Relaxed structures from a DFT study of gaseous IrClBr3; name: tribromochloroiridium

They can include metastable forms and fragments. An ion may have rearranged or come apart. Learned potentials proposed many of the starting structures.

The neutral form of IrClBr3 (3 Br, 1 Cl and 1 Ir atoms, doublet), relaxed in ωB97X-D3(BJ):
5
pbc="F F F"
Ir -0.246 -0.127 0.129
Cl -0.465 0.248 2.309
Br -1.186 -1.185 -1.747
Br -0.018 2.022 -0.708
Br 1.915 -0.957 0.017

The cation of IrClBr3 (3 Br, 1 Cl and 1 Ir atoms, charge +1, singlet), relaxed in ωB97X-D3(BJ):
5
pbc="F F F"
Ir -0.031 0 0.085
Cl -0.785 0.009 2.092
Br -1.345 -1.212 -1.33
Br 0.101 2.099 -0.796
Br 2.061 -0.897 -0.051

The anion of IrClBr3 (3 Br, 1 Cl and 1 Ir atoms, charge -1, triplet), relaxed in ωB97X-D3(BJ):
5
pbc="F F F"
Ir 0.002 0.007 0.022
Cl 0.39 0.75 2.138
Br -0.455 -0.808 -2.191
Br -1.268 1.997 -0.437
Br 1.332 -1.947 0.469
